Relaxed structures from a DFT study of interstitial Y in Si (Fd-3m)

They can include metastable forms and reference structures, such as a clean host or a free molecule. Learned potentials proposed many of the starting structures, and made any amorphous part.

A periodic cell (Si256Y, charge +1), relaxed in HSE06:
257
Lattice="-10.8781 10.8781 10.8781 10.8781 -10.8781 10.8781 10.8781 10.8781 -10.8781" pbc="T T T"
Si 10.889 8.157 -8.156
Si 8.215 10.898 -8.139
Si 6.904 9.324 -6.693
Si 5.458 10.899 -5.381
Si 8.262 8.06 -5.335
Si 12.242 6.799 -4.079
Si 4.073 9.512 -4.067
Si 6.818 12.258 -4.05
Si 6.785 6.765 -4.047
Si 9.556 9.532 -4.04
Si 4.093 14.996 -4.04
Si 10.878 2.716 -2.718
Si 2.721 5.437 -2.719
Si 8.162 5.42 -2.7
Si 13.599 5.439 -2.72
Si 5.44 8.157 -2.707
Si 10.9 8.153 -2.697
Si 2.717 10.88 -2.707
Si 8.164 10.876 -2.7
Si 5.436 13.604 -2.7
Si 2.714 16.34 -2.696
Si 4.078 1.353 -1.355
Si 1.364 4.079 -1.359
Si 12.235 4.084 -1.362
Si 4.077 6.796 -1.356
Si 9.518 6.798 -1.354
Si 1.357 9.516 -1.356
Si 6.799 9.517 -1.351
Si 4.078 12.238 -1.351
Si 1.359 14.957 -1.354
Si 6.793 4.069 -1.35
Si 0.011 0.001 -0.001
Si 5.438 -0.002 0.003
Si 2.723 2.72 -0.001
Si 8.154 2.717 0.006
Si 13.592 2.723 -0.004
Si 5.437 5.438 0.002
Si 10.876 5.439 0.003
Si 0.022 5.461 -0.004
Si 2.726 8.166 0.001
Si 8.159 8.157 0.005
Si -0.001 10.877 0.002
Si 5.44 10.88 0.005
Si 2.718 13.598 0.005
Si 8.155 13.595 0.003
Si 0 16.315 0.003
Si 17.782 1.465 1.167
Si 12.185 1.394 1.332
Si 4.08 -1.357 1.364
Si 9.509 -1.36 1.36
Si 1.368 1.36 1.36
Si 6.795 1.357 1.361
Si -1.322 4.117 1.375
Si 4.079 4.079 1.362
Si 9.5 4.094 1.359
Si 14.951 4.091 1.355
Si 1.372 6.812 1.362
Si 6.792 6.803 1.36
Si 12.235 6.802 1.358
Si -1.36 9.519 1.362
Si 4.082 9.522 1.361
Si 9.518 9.519 1.361
Si 1.364 12.231 1.36
Si 6.798 12.238 1.362
Si -1.345 14.939 1.358
Si 4.08 14.957 1.361
Si 1.362 17.674 1.358
Si -1.348 20.39 1.354
Si 5.438 -2.717 2.718
Si 2.723 0.002 2.722
Si 8.153 0 2.721
Y 16.281 -0.036 2.686
Si 0.018 2.726 2.718
Si 5.438 2.718 2.718
Si 10.851 2.735 2.718
Si 16.337 2.776 2.74
Si 2.723 5.442 2.719
Si 8.146 5.447 2.72
Si -2.714 5.458 2.718
Si 13.596 5.451 2.722
Si 0.003 8.162 2.719
Si 5.436 8.161 2.72
Si 10.877 8.16 2.719
Si 2.721 10.876 2.72
Si 8.156 10.876 2.719
Si 0.008 13.586 2.72
Si 5.437 13.596 2.719
Si -2.704 16.29 2.718
Si 2.721 16.316 2.719
Si 13.415 0.041 2.762
Si 4.078 -4.075 4.074
Si 1.368 -1.361 4.08
Si 6.795 -1.359 4.078
Si 12.185 -1.388 4.114
Si -1.332 1.38 4.1
Si 4.081 1.36 4.08
Si 9.511 1.36 4.08
Si -4.06 4.107 4.1
Si 1.367 4.086 4.083
Si 6.797 4.076 4.075
Si 12.204 4.111 4.066
Si -1.354 6.806 4.083
Si 4.08 6.799 4.078
Si 9.508 6.808 4.074
Si -4.08 9.52 4.08
Si 1.36 9.52 4.078
Si 6.796 9.519 4.077
Si -1.363 12.236 4.075
Si 4.08 12.235 4.077
Si 9.515 12.233 4.078
Si 1.369 14.947 4.075
Si -4.079 14.95 4.08
Si 6.794 14.954 4.078
Si -1.329 17.643 4.066
Si 14.762 1.466 4.186
Si 10.878 -5.439 5.437
Si 2.723 -2.721 5.441
Si 8.154 -2.715 5.437
Si 13.592 -2.725 5.443
Si 0.018 -0.002 5.446
Si 5.438 -0.002 5.438
Si -2.716 2.724 5.444
Si 2.721 2.716 5.437
Si 8.154 2.72 5.44
Si 0.001 5.44 5.439
Si 5.438 5.433 5.432
Si -5.442 5.458 5.446
Si 10.859 5.458 5.444
Si -2.723 8.16 5.437
Si 2.718 8.158 5.435
Si 8.155 8.163 5.435
Si -0.006 10.877 5.432
Si 5.439 10.879 5.434
Si -2.72 13.593 5.44
Si 2.724 13.595 5.435
Si 0.018 16.298 5.444
Si 10.851 -0.002 5.455
Si 13.498 2.823 5.544
Si -5.442 16.29 5.455
Si 6.793 -4.07 6.789
Si 12.235 -4.082 6.804
Si 4.079 -1.359 6.8
Si 9.5 -1.362 6.814
Si 12.204 1.346 6.831
Si 1.366 1.362 6.806
Si 6.797 1.355 6.796
Si -1.355 4.084 6.804
Si 4.083 4.071 6.791
Si 9.513 4.079 6.8
Si -4.077 6.806 6.806
Si 1.36 6.799 6.796
Si 6.801 6.789 6.785
Si 12.237 6.803 6.8
Si -6.798 9.519 6.8
Si -1.368 9.522 6.791
Si 4.079 9.518 6.791
Si 9.533 9.516 6.781
Si -4.084 12.236 6.796
Si 1.35 12.241 6.785
Si 6.799 12.238 6.792
Si -6.801 14.939 6.814
Si -1.36 14.952 6.8
Si 4.077 14.972 6.782
Si 8.162 -5.421 8.141
Si 2.715 5.423 8.143
Si 5.439 8.145 8.136
Si -0.016 8.154 8.144
Si 2.706 10.878 8.136
Si 8.174 10.876 8.132
Si 5.437 13.613 8.133
Si 5.437 -2.718 8.159
Si 10.876 -2.718 8.16
Si 2.723 -0.002 8.163
Si 8.146 -0.001 8.168
Si 0 2.719 8.16
Si 5.438 2.711 8.154
Si 10.859 2.724 8.178
Si -2.721 5.44 8.16
Si 8.155 5.439 8.16
Si -5.441 8.162 8.163
Si 10.878 8.16 8.158
Si -8.158 10.877 8.159
Si -2.728 10.877 8.154
Si -5.44 13.586 8.168
Si 6.785 -6.767 9.486
Si 4.077 -4.076 9.516
Si 9.518 -4.075 9.519
Si 1.372 -1.358 9.532
Si 6.792 -1.36 9.523
Si -1.354 1.362 9.526
Si 4.08 1.358 9.52
Si 9.508 1.354 9.529
Si -4.077 4.086 9.526
Si 1.36 4.075 9.52
Si 6.801 4.064 9.509
Si -6.797 6.812 9.532
Si -1.364 6.799 9.52
Si 4.094 6.769 9.49
Si 9.522 6.796 9.516
Si -9.516 9.516 9.516
Si -4.082 9.52 9.52
Si 1.33 9.533 9.489
Si 6.833 9.49 9.467
Si -1.375 12.241 9.509
Si 4.051 12.272 9.467
Si 5.48 10.918 10.698
Si 8.261 -8.056 10.78
Si 2.628 8.067 10.788
Si 5.44 -5.428 10.877
Si 2.726 -2.72 10.886
Si 8.159 -2.716 10.878
Si 0.003 -0.001 10.883
Si 5.436 -0.001 10.881
Si 2.718 2.715 10.878
Si 8.155 2.715 10.884
Si -5.441 5.442 10.883
Si -0.016 5.423 10.875
Si 5.439 5.416 10.866
Si -8.159 8.166 10.886
Si -2.725 8.158 10.878
Si 8.161 8.153 10.873
Si -0.024 10.878 10.866
Si 3.957 9.397 12.118
Si 6.799 -4.071 12.238
Si 4.082 -1.359 12.242
Si 1.36 1.358 12.24
Si 6.796 1.357 12.239
Si -1.369 4.071 12.242
Si 4.079 4.07 12.238
Si 6.833 6.746 12.21
Si -4.082 6.799 12.24
Si 1.329 6.769 12.253
Si 5.44 -2.716 13.6
Si 2.721 -0.001 13.596
Si 8.156 -0.001 13.596
Si -0.006 2.711 13.598
Si 5.439 2.714 13.599
Si -2.728 5.433 13.598
Si 2.706 5.416 13.599
Si 5.48 7.977 13.639
Si -0.024 8.145 13.599
Si 4.078 -4.071 14.958
Si 1.364 -1.36 14.951
Si 4.08 1.357 14.956
Si 1.35 4.064 14.961
Si 4.05 6.746 14.992
Si -1.375 6.789 14.961
Si 2.718 -2.716 16.319
Si 0.008 -0.001 16.306
Si 5.437 -0.001 16.316
Si -2.72 2.72 16.313
Si 2.724 2.715 16.315
Si -5.44 5.447 16.307
Si 1.369 1.354 17.668
Si -1.36 4.079 17.673
Si 0.018 2.724 19.019
Si -1.329 1.346 20.364

A periodic cell (Si256Y, charge +1, net moment 2 μB), relaxed in HSE06:
257
Lattice="-10.8781 10.8781 10.8781 10.8781 -10.8781 10.8781 10.8781 10.8781 -10.8781" pbc="T T T"
Si 8.153 8.157 -5.437
Si 9.515 4.07 -4.071
Si 6.795 6.796 -4.076
Si 9.503 9.497 -4.051
Si 12.225 6.761 -4.041
Si 6.767 12.223 -4.049
Si 10.877 2.714 -2.715
Si 8.158 5.438 -2.719
Si 13.602 5.416 -2.697
Si 5.437 8.16 -2.719
Si 10.879 8.15 -2.7
Si 8.153 10.878 -2.703
Si 5.421 13.602 -2.703
Si 9.517 1.357 -1.358
Si 6.801 4.079 -1.36
Si 4.078 6.803 -1.36
Si 9.515 6.79 -1.351
Si 6.793 9.515 -1.353
Si 4.069 12.235 -1.351
Si 12.232 4.067 -1.347
Si 2.811 2.811 -0.091
Si 10.876 0.001 0.002
Si 8.161 2.721 -0.001
Si 13.593 2.713 0.006
Si 10.877 5.435 0.006
Si 5.455 5.456 -0.004
Si 2.719 8.163 -0.001
Si 8.162 8.162 0.002
Si -0.002 10.879 0.002
Si 5.436 10.878 0.003
Si 2.715 13.596 0.005
Si 1.449 1.497 1.222
Si 17.633 1.386 1.333
Si 1.38 17.649 1.345
Si 9.519 -1.358 1.361
Si 14.948 -1.36 1.359
Si 6.806 1.36 1.36
Si 12.234 1.357 1.363
Si 4.109 4.11 1.375
Si 9.517 4.078 1.363
Si 14.943 4.089 1.357
Si 1.359 6.807 1.359
Si 6.807 6.808 1.363
Si 12.232 6.802 1.36
Si -1.358 9.521 1.363
Si 4.077 9.52 1.361
Si 9.518 9.52 1.361
Si 1.357 12.236 1.361
Si 6.8 12.235 1.36
Si -1.361 14.949 1.36
Si 4.087 14.948 1.358
Si 10.877 -2.717 2.718
Y -0.006 0.005 2.715
Si 2.81 -0.023 2.743
Si 8.162 0 2.72
Si 13.592 -0.001 2.721
Si 18.888 -0.002 2.722
Si 5.454 2.724 2.72
Si 10.876 2.717 2.719
Si 16.294 2.732 2.718
Si 0.001 2.868 2.722
Si 8.161 5.441 2.719
Si 13.589 5.445 2.719
Si 2.73 5.462 2.72
Si 0 8.164 2.721
Si 5.444 8.167 2.719
Si 10.876 8.161 2.719
Si -2.718 10.879 2.719
Si 2.716 10.878 2.718
Si 8.16 10.879 2.719
Si -0.001 13.593 2.72
Si 5.443 13.592 2.719
Si 2.727 16.298 2.721
Si 0.022 18.946 2.743
Si 9.518 -4.076 4.074
Si 6.806 -1.361 4.08
Si 12.234 -1.359 4.079
Si 17.631 -1.386 4.105
Si 4.107 1.374 4.101
Si 9.519 1.359 4.078
Si 14.948 1.361 4.079
Si 1.385 4.125 4.106
Si 6.805 4.084 4.082
Si 12.235 4.077 4.075
Si -1.362 6.807 4.079
Si 4.089 6.813 4.082
Si 9.519 6.8 4.078
Si 1.358 9.521 4.079
Si 6.8 9.523 4.078
Si -1.36 12.236 4.078
Si 4.075 12.237 4.074
Si 1.36 14.95 4.08
Si -1.375 17.649 4.1
Si 1.505 -1.505 4.225
Si -1.499 1.498 4.169
Si 16.315 -5.439 5.438
Si 8.162 -2.72 5.44
Si 13.593 -2.717 5.436
Si 5.458 -0.001 5.448
Si 10.877 0.002 5.437
Si 2.721 2.724 5.441
Si 8.159 2.715 5.436
Si 13.592 2.721 5.44
Si 5.438 5.44 5.438
Si 10.876 5.433 5.431
Si -2.722 8.163 5.44
Si 2.716 8.163 5.436
Si 8.157 8.158 5.435
Si -0.002 10.878 5.437
Si 5.432 10.878 5.431
Si -2.716 13.596 5.436
Si 2.719 13.593 5.44
Si 0 16.298 5.448
Si 2.829 -2.83 5.549
Si 0.022 -0.023 5.53
Si 16.293 0 5.451
Si -2.812 2.811 5.531
Si -0.001 5.462 5.451
Si 6.803 -4.079 6.799
Si 12.232 -4.071 6.79
Si 9.518 -1.355 6.796
Si 14.943 -1.362 6.809
Si 4.116 -1.348 6.837
Si 1.38 1.374 6.827
Si 6.807 1.362 6.808
Si 12.236 1.358 6.798
Si -1.346 4.11 6.829
Si 4.081 4.082 6.802
Si 9.521 4.07 6.79
Si 14.952 4.079 6.798
Si -4.08 6.803 6.798
Si 1.361 6.813 6.809
Si 6.798 6.8 6.795
Si 12.239 6.788 6.785
Si -1.359 9.52 6.798
Si 4.07 9.524 6.79
Si 9.516 9.519 6.791
Si -4.071 12.235 6.79
Si 1.354 12.237 6.796
Si 6.788 12.24 6.785
Si 4.078 14.952 6.799
Si 13.6 -5.423 8.142
Si 8.154 5.422 8.141
Si 10.878 8.147 8.135
Si 5.421 8.155 8.142
Si 8.145 10.879 8.137
Si -5.424 13.602 8.142
Si 8.161 -5.438 8.157
Si 5.461 -2.725 8.181
Si 10.877 -2.711 8.153
Si 2.728 -0.001 8.178
Si 8.164 0.001 8.163
Si 13.589 0.001 8.164
Si -0.001 2.724 8.175
Si 5.439 2.719 8.159
Si 10.877 2.717 8.156
Si 2.717 5.44 8.159
Si 13.595 5.439 8.158
Si -2.724 5.456 8.175
Si -5.44 8.16 8.158
Si -0.002 8.167 8.164
Si -2.717 10.878 8.156
Si 2.71 10.879 8.153
Si 5.437 13.595 8.157
Si 6.792 -6.793 9.513
Si 12.223 -6.769 9.489
Si 4.078 -4.079 9.524
Si 9.515 -4.066 9.508
Si 1.36 -1.361 9.526
Si 6.811 -1.355 9.531
Si 12.233 -1.358 9.521
Si -1.361 1.36 9.527
Si 4.087 1.362 9.528
Si 9.521 1.36 9.52
Si -4.08 4.079 9.522
Si 1.362 4.084 9.525
Si 6.798 4.076 9.519
Si 12.24 4.073 9.513
Si -6.797 6.796 9.515
Si -1.357 6.808 9.527
Si 4.074 6.8 9.518
Si 9.532 6.768 9.487
Si -4.073 9.515 9.513
Si 1.357 9.523 9.521
Si 6.768 9.533 9.489
Si -6.769 12.223 9.487
Si 4.065 12.24 9.508
Si 8.066 8.066 10.787
Si 8.15 -8.151 10.87
Si 5.437 -5.438 10.881
Si 10.876 -5.417 10.866
Si 2.719 -2.72 10.883
Si 8.164 -2.716 10.884
Si -0.001 0 10.882
Si 5.443 0.001 10.884
Si -2.721 2.721 10.882
Si 2.715 2.715 10.88
Si 8.157 2.716 10.877
Si -5.439 5.438 10.879
Si -0.001 5.441 10.881
Si 5.421 5.422 10.874
Si 10.877 5.423 10.874
Si -8.157 8.156 10.873
Si -2.719 8.162 10.883
Si 2.714 8.158 10.877
Si -5.424 10.878 10.873
Si 5.416 10.879 10.866
Si 9.379 9.429 12.1
Si 9.491 -6.756 12.211
Si 6.788 -4.066 12.236
Si 4.075 -1.355 12.238
Si 1.357 1.359 12.24
Si 6.8 1.36 12.241
Si -1.357 4.078 12.238
Si 4.069 4.07 12.241
Si -4.071 6.79 12.236
Si 1.357 6.8 12.239
Si -6.771 9.497 12.223
Si 6.767 6.768 12.253
Si 8.145 -5.417 13.597
Si 5.432 -2.711 13.597
Si 2.717 0.002 13.597
Si -0.002 2.717 13.597
Si 5.436 2.716 13.598
Si -2.715 5.435 13.597
Si 2.711 5.433 13.597
Si 8.153 5.423 13.598
Si -5.421 8.15 13.599
Si 5.415 8.147 13.598
Si 6.768 -6.769 14.943
Si -6.762 6.761 14.946
Si 4.07 -4.071 14.952
Si 1.358 -1.359 14.955
Si 6.8 -1.358 14.953
Si -1.358 1.357 14.955
Si 4.077 1.358 14.956
Si -4.068 4.067 14.953
Si 1.355 4.077 14.956
Si 6.793 4.073 14.961
Si 4.065 6.788 14.96
Si 5.422 -5.422 16.321
Si 2.716 -2.717 16.313
Si 0 -0.001 16.312
Si 5.444 0.001 16.309
Si -2.714 2.713 16.314
Si 2.719 2.721 16.313
Si -5.417 5.416 16.323
Si -0.001 5.445 16.309
Si 4.089 -1.362 17.663
Si 1.359 1.361 17.669
Si -1.363 4.089 17.663
Si 4.078 4.079 17.673
Si 2.73 0 19.013
Si -0.002 2.732 19.015
Si 1.385 -1.386 20.351
Si -1.387 1.386 20.353
Si 0.001 -0.003 21.608

A periodic cell (Si256Y, net moment 1 μB), relaxed in r2SCAN:
257
Lattice="-10.8885 10.8885 10.8885 10.8885 -10.8885 10.8885 10.8885 10.8885 -10.8885" pbc="T T T"
Si 8.284 10.881 -8.173
Si 6.928 9.446 -6.644
Si 16.33 5.445 -5.446
Si 8.252 8.079 -5.359
Si 5.464 10.871 -5.274
Si 4.079 4.08 -4.081
Si 14.967 4.085 -4.087
Si 6.788 6.778 -4.055
Si 12.252 6.806 -4.083
Si 9.553 9.541 -4.056
Si 4.099 14.998 -4.056
Si 4.058 9.502 -4.037
Si 6.836 12.277 -4.036
Si 5.442 2.721 -2.722
Si 10.885 2.723 -2.724
Si 2.721 5.444 -2.721
Si 8.167 5.43 -2.708
Si 13.61 5.445 -2.723
Si 5.439 8.154 -2.701
Si 10.902 8.165 -2.708
Si 2.709 10.885 -2.701
Si 8.181 10.893 -2.7
Si 5.449 13.624 -2.702
Si 2.721 16.346 -2.709
Si 4.083 1.36 -1.361
Si 1.363 4.083 -1.36
Si 6.8 4.075 -1.353
Si 12.247 4.085 -1.363
Si 9.526 6.807 -1.358
Si 6.805 9.528 -1.357
Si 4.084 12.25 -1.356
Si 1.362 14.971 -1.358
Si 4.08 6.793 -1.346
Si 1.35 9.524 -1.347
Si 5.444 0.002 0.002
Si 2.724 2.722 0.001
Si 8.163 2.718 0.001
Si 13.606 2.729 0
Si 5.442 5.437 0.009
Si 10.887 5.445 0.001
Si 0.014 5.458 -0.001
Si 2.723 8.167 0.005
Si 8.165 8.168 0.002
Si -0.007 10.888 0.008
Si 5.443 10.887 0.004
Si 2.723 13.61 0.002
Si 8.161 13.605 0.005
Si 0.001 16.332 0
Si 12.215 1.375 1.335
Si 17.816 1.523 1.28
Si 14.946 4.129 1.335
Si -1.325 20.396 1.341
Si 4.084 -1.361 1.361
Si 9.523 -1.361 1.361
Si 1.365 1.361 1.362
Si 6.803 1.36 1.363
Si -1.335 4.11 1.375
Si 4.083 4.079 1.367
Si 9.518 4.088 1.358
Si 1.368 6.813 1.367
Si 6.802 6.807 1.362
Si 12.238 6.819 1.358
Si -1.365 9.528 1.366
Si 4.083 9.528 1.363
Si 9.523 9.532 1.362
Si 1.361 12.248 1.362
Si 6.801 12.246 1.363
Si -1.357 14.967 1.358
Si 4.086 14.969 1.362
Si 1.371 17.685 1.359
Si 5.444 -2.72 2.724
Si 2.725 -0.003 2.72
Si 8.163 -0.001 2.721
Si 13.484 -0.044 2.678
Y 16.317 0.016 2.738
Si 0.016 2.731 2.725
Si 5.444 2.719 2.723
Si 10.873 2.728 2.718
Si 16.353 2.894 2.705
Si 2.728 5.448 2.724
Si 8.162 5.447 2.721
Si -2.708 5.466 2.727
Si 13.597 5.465 2.718
Si 0.007 8.177 2.724
Si 5.444 8.168 2.723
Si 10.882 8.174 2.721
Si 2.724 10.891 2.723
Si 8.163 10.889 2.723
Si 0.001 13.608 2.721
Si 5.443 13.607 2.723
Si -2.719 16.319 2.719
Si 2.728 16.327 2.722
Si 0.019 19.046 2.719
Si 4.083 -4.083 4.082
Si 1.365 -1.36 4.084
Si 6.803 -1.359 4.082
Si 12.214 -1.387 4.098
Si -1.332 1.38 4.102
Si 4.084 1.356 4.079
Si 9.522 1.36 4.082
Si -4.052 4.13 4.111
Si 1.371 4.09 4.086
Si 6.805 4.081 4.08
Si 12.223 4.109 4.067
Si -1.348 6.822 4.086
Si 4.087 6.807 4.083
Si 9.52 6.812 4.079
Si 1.365 9.534 4.084
Si 6.805 9.528 4.082
Si 4.085 12.247 4.083
Si 9.525 12.246 4.084
Si -1.364 12.25 4.08
Si 1.37 14.962 4.08
Si 6.799 14.968 4.084
Si -1.331 17.664 4.067
Si 14.885 1.493 4.215
Si 10.886 -5.446 5.445
Si 2.724 -2.721 5.444
Si 8.162 -2.721 5.44
Si 5.444 0.001 5.441
Si 2.725 2.715 5.437
Si 8.164 2.721 5.444
Si 0.002 5.446 5.443
Si 5.445 5.439 5.439
Si 10.875 5.457 5.446
Si -2.727 8.171 5.439
Si 2.722 8.167 5.442
Si 8.163 8.167 5.442
Si -0.005 10.891 5.44
Si 5.444 10.886 5.442
Si -2.724 13.609 5.443
Si 2.725 13.605 5.443
Si 8.165 13.61 5.443
Si 0.016 16.317 5.446
Si 13.606 -2.721 5.451
Si 0.016 0.003 5.453
Si 10.873 -0.004 5.451
Si -2.715 2.732 5.454
Si 13.529 2.806 5.528
Si -5.44 5.465 5.458
Si 6.8 -4.075 6.798
Si 12.247 -4.085 6.807
Si 4.083 -1.356 6.801
Si 9.518 -1.365 6.811
Si 12.223 1.345 6.832
Si 1.371 1.363 6.813
Si 6.805 1.358 6.803
Si -1.356 4.087 6.81
Si 4.086 4.069 6.791
Si 9.525 4.082 6.804
Si -4.081 6.82 6.816
Si 1.361 6.806 6.801
Si 6.807 6.797 6.798
Si 12.251 6.808 6.804
Si -6.802 9.528 6.803
Si -1.374 9.532 6.793
Si 4.082 9.527 6.801
Si 9.532 9.524 6.8
Si 6.803 12.248 6.801
Si -4.089 12.251 6.801
Si 1.353 12.251 6.799
Si -1.363 14.969 6.804
Si 2.719 5.421 8.143
Si -0.021 8.163 8.145
Si 5.445 8.159 8.149
Si 8.167 -5.43 8.152
Si 5.442 -2.713 8.159
Si 10.887 -2.722 8.167
Si 2.728 0.002 8.171
Si 8.161 -0.002 8.169
Si 0.002 2.721 8.169
Si 5.445 2.717 8.162
Si 10.875 2.724 8.179
Si -2.724 5.445 8.168
Si 8.167 5.443 8.165
Si -5.443 8.175 8.172
Si 10.89 8.166 8.165
Si -8.161 10.888 8.161
Si -2.732 10.891 8.159
Si 2.714 10.889 8.152
Si 8.17 10.886 8.152
Si 5.44 13.611 8.156
Si 6.789 -6.778 9.501
Si 4.08 -4.068 9.515
Si 9.526 -4.08 9.529
Si 1.368 -1.356 9.536
Si 6.802 -1.361 9.53
Si -1.348 1.363 9.544
Si 4.087 1.361 9.53
Si 9.52 1.357 9.534
Si -4.081 4.093 9.542
Si 1.361 4.079 9.528
Si 6.807 4.076 9.519
Si -6.8 6.812 9.535
Si -1.366 6.806 9.528
Si 4.095 6.767 9.489
Si 9.53 6.803 9.525
Si -9.517 9.525 9.518
Si -4.084 9.533 9.531
Si 1.325 9.538 9.493
Si 6.817 9.509 9.505
Si -1.375 12.251 9.515
Si 4.066 12.256 9.512
Si 8.252 -8.081 10.802
Si 2.619 8.06 10.783
Si 5.428 10.858 10.817
Si 5.439 -5.423 10.876
Si 2.724 -2.718 10.89
Si 8.165 -2.72 10.89
Si 0.007 0.002 10.899
Si 5.444 0 10.891
Si 2.722 2.72 10.889
Si 8.163 2.72 10.889
Si -0.021 5.423 10.886
Si 5.445 5.427 10.881
Si -5.443 5.45 10.897
Si -8.163 8.167 10.89
Si -2.725 8.167 10.889
Si 8.171 8.166 10.888
Si -10.869 10.886 10.879
Si -0.021 10.89 10.876
Si 3.911 9.393 12.115
Si 6.804 1.36 12.25
Si 4.082 4.079 12.249
Si 6.817 6.783 12.231
Si 6.805 -4.08 12.251
Si 4.083 -1.359 12.251
Si 1.365 1.362 12.256
Si -1.374 4.071 12.255
Si -4.084 6.809 12.255
Si 1.324 6.77 12.261
Si 5.443 -2.719 13.609
Si 2.724 0 13.613
Si 8.163 0.001 13.612
Si -0.004 2.718 13.613
Si 5.444 2.72 13.609
Si -2.732 5.437 13.613
Si 2.715 5.43 13.611
Si 5.428 8.096 13.58
Si -0.021 8.154 13.612
Si 4.084 -4.079 14.972
Si 1.362 -1.36 14.97
Si 6.801 -1.359 14.969
Si 4.085 1.361 14.969
Si 1.353 4.077 14.974
Si 6.803 4.079 14.971
Si -1.375 6.793 14.974
Si 4.067 6.79 14.978
Si 2.723 -2.72 16.332
Si 0.002 -0.001 16.33
Si 5.443 0.001 16.329
Si 2.725 2.721 16.327
Si 5.44 5.434 16.334
Si 1.37 1.358 17.684
Si -1.363 4.082 17.692
Si 0.016 2.724 19.039
Si -1.331 1.345 20.386
